Relaxed structures: amorphous Bi68Ti25Nb7 oxide

A learned potential made each cell by melting and quenching, and DFT then relaxed it at 0 K.

A cell of the glass, with its volume free (Bi25Nb3O63Ti9), relaxed in r2SCAN+rVV10:
100
Lattice="11.6055 0 0 0 11.6055 0 0 0 11.6055" pbc="T T T"
O 7.345 5.784 0.114
O 3.161 2.112 0.188
Ti 0.4 4.985 0.221
O 6.368 0.108 0.329
O 0.349 0.978 0.265
O 9.974 4.36 0.261
Ti 10.753 2.488 0.42
O 9.755 7.926 0.369
O 11.228 9.944 0.503
O 5.11 4.141 0.657
O 2.165 5.156 0.688
O 4.807 7.112 0.872
Bi 3.969 9.051 0.939
O 1.544 8.161 0.97
Bi 8.169 4.223 1.453
O 0.532 3.317 1.613
Bi 1.2 11.033 1.638
O 11.453 6.169 1.747
Bi 9.412 9.808 1.711
O 9.752 2.066 1.819
Bi 2.753 3.256 1.981
Ti 6.124 11.452 2.102
O 5.723 9.702 2.193
Bi 1.919 6.597 2.465
O 8.358 6.328 2.596
O 2.147 1.188 2.768
O 4.815 0.901 2.873
O 11.01 10.963 2.913
Bi 6.012 7.156 2.98
O 3.746 8.048 3.069
O 7.526 0.179 3.206
O 10.167 8.38 3.211
O 10.039 4.405 3.308
Nb 10.081 6.359 3.311
Bi 11.07 2.595 3.638
O 2.518 10.356 3.835
O 5.481 5.347 3.928
Ti 3.33 0.39 3.978
O 1.824 3.769 4.105
O 0.474 6.755 4.233
Bi 7.235 2.045 4.373
Ti 3.845 9.035 4.651
Bi 11.444 9.601 4.657
O 9.263 2.043 4.926
O 5.562 8.229 4.953
O 4.673 10.736 5.085
O 9.73 6.323 5.185
O 2.658 1.339 5.402
Bi 6.748 10.162 5.449
O 11.518 0.081 5.632
O 2.843 8.187 5.843
Nb 2.247 3.552 5.895
O 6.938 0.782 6.037
O 4.149 3.388 6.032
Bi 5.12 5.406 6.018
O 9.685 9.49 6.011
O 0.03 3.821 6.062
Bi 0.091 6.083 6.176
O 6.691 3.77 6.375
O 2.342 5.33 6.467
Bi 9.496 0.642 6.691
Bi 8.479 4.849 6.927
O 7.005 6.483 6.934
Bi 1.541 0.328 6.998
O 0.37 8.644 7.069
O 6.518 9.57 7.489
Bi 5.399 2.098 7.626
O 1.797 2.522 7.574
O 9.185 2.593 7.742
Nb 10.241 8.829 7.757
Bi 2.537 7.783 7.882
O 9.579 7.14 7.97
Ti 6.359 7.818 8.042
O 11.319 1.084 8.075
O 4.645 7.289 8.153
O 2.919 9.813 8.204
Bi 11.31 3.224 8.271
O 9.346 10.39 8.532
O 8.313 4.554 9.111
O 4.18 0.692 9.177
O 7.163 1.308 9.171
O 5.233 3.508 9.232
Ti 3.66 10.623 9.645
Ti 8.358 2.683 9.65
O 7.156 7.647 9.656
O 11.225 8.857 9.708
Bi 7.134 10.808 10.053
Bi 10.741 11.055 10.182
Bi 1.869 1.576 10.324
O 9.901 1.977 10.333
Bi 8.886 6.44 10.319
O 4.876 9.597 10.519
O 0.553 3.464 10.64
O 0.131 6.37 10.637
O 2.327 10.946 10.828
Bi 5.351 5.74 10.91
Bi 5.389 2.329 11.084
O 8.906 10.884 11.229
O 7.564 2.989 11.278
Ti 11.499 8.05 11.443

A cell of the glass, with its volume free (Bi26Nb2O64Ti10), relaxed in r2SCAN+rVV10:
102
Lattice="11.9286 0 0 0 11.9286 0 0 0 11.9286" pbc="T T T"
O 10.198 11.725 0.017
Bi 6.926 8.954 0.108
O 7.269 11.072 0.068
O 3.564 0.083 0.306
Ti 0.111 8.681 0.39
O 1.563 7.605 0.635
O 0.748 4.786 0.826
Bi 8.919 2.431 0.885
O 6.748 2.635 0.907
O 9.749 4.498 0.853
O 4.195 2.424 1.421
O 5.427 9.56 1.709
O 11.398 9.352 1.911
Bi 6.588 11.655 2.257
Bi 2.9 0.884 2.351
O 8.383 10.029 2.491
Bi 10.317 11.095 2.615
Bi 5.763 3.409 2.671
O 8.505 0.732 2.943
O 8.073 3.311 3.029
Bi 1.055 5.19 2.959
O 11.394 6.552 2.993
O 4.13 11.297 3.248
O 11.346 3.885 3.494
Bi 9.516 5.162 3.513
Ti 4.919 9.301 3.496
O 0.638 0.381 3.728
O 9.133 7.738 3.733
O 3.645 8.041 3.696
O 6.197 1.672 3.759
O 6.361 7.996 3.869
O 3.474 2.284 4.024
Ti 7.906 8.996 4.024
O 6.493 10.549 4.158
Nb 8.182 1.928 4.443
O 1.434 9.534 4.61
Bi 11.092 7.764 4.738
O 10.682 10.377 4.702
O 1.504 6.908 4.976
O 9.81 1.035 5.107
O 9.282 3.474 5.232
O 1.514 4.194 5.153
O 7.032 4.84 5.195
Nb 0.968 11.255 5.174
Bi 5.532 6.326 5.352
Ti 2.838 8.537 5.391
O 4.36 9.615 5.45
Bi 4.937 11.894 5.391
Bi 11.599 2.861 5.568
O 10.186 5.944 5.579
Ti 3.165 2.942 5.666
O 2.599 11.868 5.779
O 8.421 9.26 5.857
O 7.225 1.213 5.996
O 3.878 4.664 5.956
Ti 2.224 5.673 6.077
Bi 9.717 11.284 6.388
O 3.41 7.127 6.638
O 4.442 1.999 6.718
O 1.835 2.384 6.813
Bi 8.441 4.724 6.825
O 11.862 11.594 6.804
O 6.623 7.092 7.017
O 2.187 9.196 7.217
Ti 7.814 8.403 7.402
O 11.106 3.764 7.499
O 1.397 5.836 7.701
O 8.562 2.655 7.815
O 4.889 11.572 7.76
Bi 6.566 1.811 7.971
Bi 2.949 0.931 8.08
O 6.222 3.926 8.066
Ti 1.907 7.647 8.221
O 7.029 9.673 8.3
O 9.209 7.659 8.396
Bi 11.222 5.693 8.52
Bi 4.736 9.58 8.49
O 0.198 8.096 8.754
Bi 0.758 10.526 8.94
Bi 4.417 4.421 9.022
O 10.462 10.293 9.1
Bi 10.174 2.404 9.214
O 3.806 2.415 9.388
O 2.817 7.458 9.738
Ti 10.103 8.605 9.719
O 3.115 10.57 9.687
O 0.513 0.656 9.757
O 10.105 4.382 9.985
O 0.487 5.356 10.324
Bi 8.685 11.483 10.435
O 8.478 1.885 10.695
O 8.668 9.214 10.657
O 5.33 9.422 10.693
O 4.958 4.142 11.035
O 10.892 7.812 11.205
O 0.763 10.134 11.324
Bi 5.122 2.029 11.436
Bi 2.207 5.979 11.401
O 11.289 2.56 11.58
Ti 11.187 4.36 11.674
Bi 3.409 9.966 11.701
Bi 0.29 0.508 11.79

A cell of the glass, with its volume free (Bi25Nb3O63Ti9), relaxed in r2SCAN+rVV10:
100
Lattice="11.584 0 0 0 11.584 0 0 0 11.584" pbc="T T T"
Nb 1.324 1.746 0.137
Bi 9.109 7.737 0.342
O 2.006 0.004 0.399
O 9.128 2.564 0.71
O 4.799 11.041 0.673
Bi 6.867 11.258 0.729
Bi 10.838 4.901 0.902
O 2.555 2.755 1.147
O 4.938 4.465 1.083
Ti 3.158 4.642 1.1
O 3.303 6.564 1.137
O 6.28 1.699 1.196
Ti 3.52 9.777 1.185
Bi 0.163 10.53 1.231
O 11.571 1.556 1.489
Bi 5.557 6.898 1.461
O 1.193 5.116 1.647
O 9.661 9.296 1.673
O 8.091 6.546 1.811
Bi 6.978 3.576 1.863
O 1.738 9.195 2.002
O 4.577 8.712 2.191
Ti 9.857 2.065 2.328
O 9.149 0.249 2.448
O 10.789 6.806 2.428
O 7.061 10.142 2.619
Bi 4.334 1.464 2.65
O 10.498 3.875 2.658
Bi 1.298 6.777 3.076
Ti 8.852 10.057 3.083
O 3.57 10.925 3.145
O 3.133 4.746 3.306
O 8.287 2.669 3.367
O 5.558 3.294 3.5
O 0.462 10.944 3.466
O 5.715 6.04 3.615
Bi 9.088 6.411 3.711
O 5.86 0.534 3.948
Bi 1.341 3.422 3.914
O 10.88 1.765 4.19
O 8.606 8.449 4.171
Bi 2.023 9.817 4.232
Ti 4.723 4.784 4.313
Bi 5.426 10.034 4.287
O 3.177 2.098 4.418
O 9.731 10.732 4.711
Bi 7.772 1.055 4.792
O 0.591 5.464 4.787
O 0.277 8.087 4.907
Ti 11.248 0.233 4.991
O 3.652 6.078 5.785
O 7.172 10.421 5.754
O 1.457 11.407 5.784
O 1.25 2.98 6.071
O 5.305 4.157 6.116
Ti 0.055 6.762 6.112
O 4.36 11.004 6.193
O 9.682 6.985 6.277
Bi 9.02 9.332 6.314
Bi 3.026 1.312 6.387
Bi 10.723 3.087 6.494
O 6.718 1.696 6.589
O 10.688 0.712 6.727
O 8.352 4.135 6.821
Ti 6.716 3.436 7.123
Nb 4.347 5.553 7.388
O 11.07 5.131 7.476
O 0.938 7.52 7.493
Bi 3.076 8.724 7.518
O 6.045 6.273 7.637
Bi 5.956 11.268 7.735
Bi 9.167 5.882 8.025
O 3.547 3.991 8.287
Bi 0.488 0.291 8.437
O 7.881 9.5 8.354
O 10.783 10.109 8.442
O 4.453 1.107 8.503
O 11.328 2.563 8.483
O 4.961 9.291 8.531
O 3.475 6.856 8.595
O 6.328 3.518 8.849
O 1.779 9.614 8.898
O 10.211 7.518 9.182
Bi 1.344 4.183 9.287
Bi 6.356 7.866 9.321
Nb 0.346 8.307 9.433
O 8.405 0.673 9.482
Bi 4.497 2.714 9.824
Bi 9.173 10.321 9.837
O 2.131 2.215 9.951
Bi 9.654 2.314 10.121
O 1.315 6.923 10.246
O 11.153 0.744 10.46
O 5.054 6.784 10.713
Ti 3.201 6.949 10.828
O 2.879 4.878 10.857
O 11.397 9.108 11.036
O 0.146 3.437 11.098
O 3.254 8.745 11.283
O 7.268 8.69 11.415

A cell of the glass, with its volume free (Bi25Nb3O63Ti9), relaxed in r2SCAN+rVV10:
100
Lattice="11.5983 0 0 0 11.5983 0 0 0 11.5983" pbc="T T T"
O 10.379 2.409 0.153
O 9.408 8.816 0.519
Bi 7.497 7.572 0.61
Bi 6.423 3.392 0.652
Nb 1.837 5.956 0.737
Bi 0.803 9.367 0.72
O 10.467 11.218 0.714
O 3.219 2.091 0.828
O 5.978 5.598 0.781
Ti 6.443 11.124 0.809
Ti 0.027 1.022 0.902
O 3.496 6.914 0.878
O 1.198 4.14 1.066
Bi 9.73 4.151 1.111
Nb 4.113 8.798 1.089
O 1.536 11.408 1.172
O 4.614 10.731 1.374
O 0.521 7.15 1.497
O 6.761 0.961 1.844
O 7.307 9.808 1.805
O 8.093 3.301 2.094
Ti 9.595 9.77 2.229
O 2.366 8.9 2.336
O 0.125 1.807 2.529
O 5.261 3.538 2.55
O 5.035 8.089 2.638
O 11.323 9.434 2.715
Bi 4.886 5.84 2.938
Bi 4.122 1.846 2.995
O 2.139 5.937 3.024
Bi 0.801 3.75 3.215
Ti 1.058 7.379 3.349
O 9.343 11.429 3.277
O 8.888 8.545 3.397
Bi 7.701 1.387 3.711
O 6.978 6.147 3.746
Bi 6.741 9.032 3.91
O 2.604 2.979 3.977
O 11.27 6.525 4.062
Bi 2.303 10.304 4.136
O 6.855 11.145 4.46
O 5.568 1.84 4.767
Bi 10.803 0.125 4.85
O 1.528 8.458 4.888
O 4.258 10.173 4.888
O 10.893 2.431 5.1
O 9.246 4.945 5.323
O 4.856 5.837 5.274
Bi 9.69 7.221 5.299
Bi 6.885 5.01 5.509
O 10.363 9.636 5.887
Bi 5.34 0.066 6.006
O 7.523 8.998 6.126
Ti 10.143 3.645 6.203
O 9.175 0.35 6.292
O 1.427 10.726 6.279
Bi 1.831 2.888 6.44
Bi 3.322 6.406 6.651
O 3.35 1.279 6.797
Ti 8.778 10.027 6.885
O 11.186 7.313 6.967
O 7.573 6.372 7.113
Nb 0.597 8.968 7.055
O 11.553 4.247 7.153
O 8.927 2.927 7.378
O 3.109 4.344 7.517
O 2.133 8.245 7.708
Ti 8.438 1.19 7.917
O 0.836 1.593 7.912
O 7.442 11.136 7.872
O 4.803 6.743 8.068
Bi 6.666 8.031 8.113
Bi 2.211 11.554 8.125
Bi 4.858 3.084 8.294
O 8.899 9.046 8.408
O 0.097 9.934 8.539
O 4.783 11.08 8.733
O 6.816 1.739 8.809
Bi 0.527 5.838 8.782
O 9.559 0.709 9.2
Bi 8.227 5.052 9.209
Ti 6.266 0.028 9.452
Bi 11.148 2.553 9.555
O 3.492 2.299 9.713
O 5.779 4.367 9.73
O 10.303 5.392 9.703
O 1.176 3.973 9.831
O 7.374 6.931 10.012
Bi 9.608 10.219 10.264
Bi 4.802 6.137 10.512
O 1.338 6.639 10.73
O 7.471 10.678 10.737
O 1.018 1.524 10.856
Ti 2.439 3.136 10.998
O 5.546 0.641 11.083
Bi 3.282 0.183 11.349
O 8.245 4.455 11.284
O 3.318 4.694 11.305
O 2.896 9.364 11.333
O 5.633 8.497 11.526

A cell of the glass, with its volume free (Bi26Nb2O64Ti10), relaxed in r2SCAN+rVV10:
102
Lattice="11.5676 0 0 0 11.5676 0 0 0 11.5676" pbc="T T T"
O 2.09 6.038 0.07
O 3.585 3.964 0.297
O 6.299 3.837 0.402
Nb 9.098 6.36 0.526
Bi 0.821 7.69 0.493
O 8.47 8.248 0.57
O 5.468 7.932 0.718
Bi 4.696 2.188 0.949
O 2.78 9.208 1.085
O 4.954 11.166 1.172
O 8.983 11.191 1.263
O 8.866 2.494 1.399
Ti 7.097 11.314 1.404
Bi 10.55 1.089 1.463
Nb 4.575 9.329 1.563
Bi 2.145 4.59 1.772
O 10.424 7.25 1.815
O 2.505 1.906 1.86
O 8.579 5.417 2.045
Bi 9.028 9.135 2.521
O 6.873 9.822 2.499
O 0.628 11.138 2.508
O 6.719 1.052 2.678
Bi 6.511 5.969 2.692
O 1.346 6.707 2.755
Ti 1.697 0.969 3.126
O 3.791 5.058 3.12
O 4.319 8.942 3.367
Bi 1.653 9.465 3.595
O 9.84 1.082 3.709
Bi 8.035 2.378 3.663
O 6.36 4.094 3.75
O 7.938 7.451 3.657
Bi 11.031 6.527 3.792
O 11.102 8.672 4.053
O 0.706 2.065 4.207
O 2.684 11.405 4.163
Bi 3.377 6.812 4.506
Bi 5.045 0.415 4.588
O 5.593 6.646 4.65
O 4.024 2.39 4.833
Ti 4.925 3.986 4.935
Bi 6.726 8.562 4.991
O 8.83 9.681 5.176
Ti 10.814 1.364 5.314
O 6.832 1.256 5.411
O 3.687 5.115 5.845
Ti 10.464 9.398 5.797
O 11.082 11.221 5.77
O 1.086 6.197 5.851
O 1.322 9.334 5.885
Bi 1.758 3.601 6.028
O 10.489 4.517 6.004
O 9.262 2.016 6.212
O 10.25 7.438 6.178
O 5.813 3.816 6.505
O 3.83 7.871 6.638
O 4.364 11.336 6.575
Bi 2.048 11.319 6.717
O 0.359 2.052 6.785
O 7.39 7.643 6.842
Ti 11.1 5.893 6.9
Bi 8.511 3.86 7.137
Bi 7.959 0.447 7.246
Bi 1.881 7.858 7.629
Bi 5.085 6.177 7.655
O 10.104 9.325 7.74
O 2.802 3.209 7.822
Ti 8.924 7.792 7.818
Bi 4.899 9.651 8.079
O 7.372 2.274 8.216
Bi 5.058 2.492 8.16
O 2.734 9.801 8.25
O 9.628 6.141 8.281
O 0.534 5.34 8.449
O 9.739 0.407 8.711
O 1.391 0.298 8.756
O 9.81 3.561 8.781
O 3.212 6.357 8.753
O 6.193 11.519 8.777
Bi 11.381 1.795 9.041
O 5.282 4.406 9.211
O 8.266 8.428 9.409
O 5.687 7.621 9.479
Bi 2.276 4.559 9.671
Ti 10.63 4.959 9.826
Bi 10.131 10.184 9.937
O 0.643 9.226 10.135
O 4.309 10.155 10.174
O 4.409 1.439 10.491
Bi 2.05 10.823 10.501
Ti 5.589 11.472 10.475
O 0.259 3.898 10.632
Ti 6.926 8.263 10.747
O 10.747 6.622 10.902
O 11.267 0.3 10.978
Bi 7.978 2.857 11.061
O 9.206 4.714 11.054
Bi 5.213 5.543 11.091
O 7.294 6.375 11.2
O 6.812 10.093 11.218
O 6.754 1.034 11.557

A cell of the glass, with its volume free (Bi25Nb3O63Ti9), relaxed in r2SCAN+rVV10:
100
Lattice="11.5222 0 0 0 11.5222 0 0 0 11.5222" pbc="T T T"
Bi 5.832 8.398 0.238
O 8.027 7.507 0.281
Ti 9.243 8.811 0.515
O 10.87 7.831 0.711
Bi 10.631 2.822 0.763
O 3.184 5.45 0.941
O 10.415 5.078 1.062
O 7.822 10.025 1.117
O 3.322 0.737 1.437
Bi 2.942 3.011 1.432
Ti 1.708 11.287 1.494
O 0.227 0.732 1.621
O 7.796 3.691 1.639
O 1.139 9.464 1.981
O 3.355 8.177 2.098
O 1.055 6.592 2.342
O 9.85 9.509 2.432
O 9.292 1.39 2.455
O 4.994 3.065 2.537
O 0.528 3.625 2.468
Ti 3.067 6.222 2.492
Ti 11.201 8.247 2.545
Ti 11.237 5.367 2.899
Bi 7.982 5.702 2.954
O 6.343 11.379 3.027
Nb 7.728 10.21 3.084
O 4.919 6.202 3.165
Bi 7.439 2.259 3.314
O 10.115 6.932 3.299
Nb 2.436 9.05 3.543
O 2.165 11.02 3.465
Bi 10.712 0.382 3.601
O 2.402 2.029 3.644
O 9.586 4.429 3.563
O 2.894 4.627 3.627
O 7.107 8.607 3.728
Ti 4.826 4.227 3.919
Bi 4.058 0.506 4.057
O 6.708 4.356 4.105
Ti 1.344 3.347 4.167
O 0.641 8.505 4.252
O 4.058 9.676 4.384
O 2.842 7.351 4.548
O 8.778 11.006 4.481
O 0.47 5.122 4.594
O 11.324 2.291 4.783
Bi 5.043 7.599 4.932
O 8.413 2.718 5.329
O 8.006 6.234 5.303
O 4.522 3.105 5.384
Bi 9.199 8.007 5.549
Bi 10.154 4.022 5.707
O 4.74 5.54 5.725
Ti 1.241 7.334 5.896
O 6.36 0.494 6.228
O 3.329 0.561 6.197
O 1.836 3.244 6.157
Ti 3.28 4.55 6.435
Bi 6.858 4.704 6.535
O 10.997 7.238 6.524
O 1.682 8.887 6.636
Bi 1.325 1.235 6.673
Bi 8.429 1.008 6.752
O 2.191 6.016 6.805
Bi 4.95 1.608 7.356
O 8.626 8.496 7.567
O 10.286 2.506 7.729
O 8.832 4.956 7.75
O 4.354 8.344 7.692
O 7.555 2.574 8.039
O 3.888 4.144 8.024
O 6.185 6.243 7.966
Bi 6.458 9.908 8.056
Bi 2.793 9.643 8.327
O 2.066 1.441 8.632
Bi 10.666 8.725 8.603
O 4.864 11.345 8.644
O 7.906 11.374 8.641
Nb 9.155 3.471 8.937
Bi 4.309 6.572 8.97
O 1.362 8.304 9.362
Bi 7.845 6.724 9.459
O 10.24 6.893 9.547
Bi 2.079 3.279 9.616
O 10.749 4.022 10.004
O 8.02 4.746 10.18
O 6.61 9.669 10.215
O 3.935 8.646 10.434
O 9.661 9.577 10.464
O 8.59 2.357 10.582
O 5.805 6.648 10.57
O 3.809 2.503 10.691
Bi 8.1 0.044 10.768
Bi 4.306 0.379 10.866
Bi 11.471 5.883 10.932
O 6.271 1.103 11.337
Bi 6.741 3.402 11.34
O 1.984 10.568 11.325
O 1.179 2.707 11.468
Bi 2.048 8.427 11.45
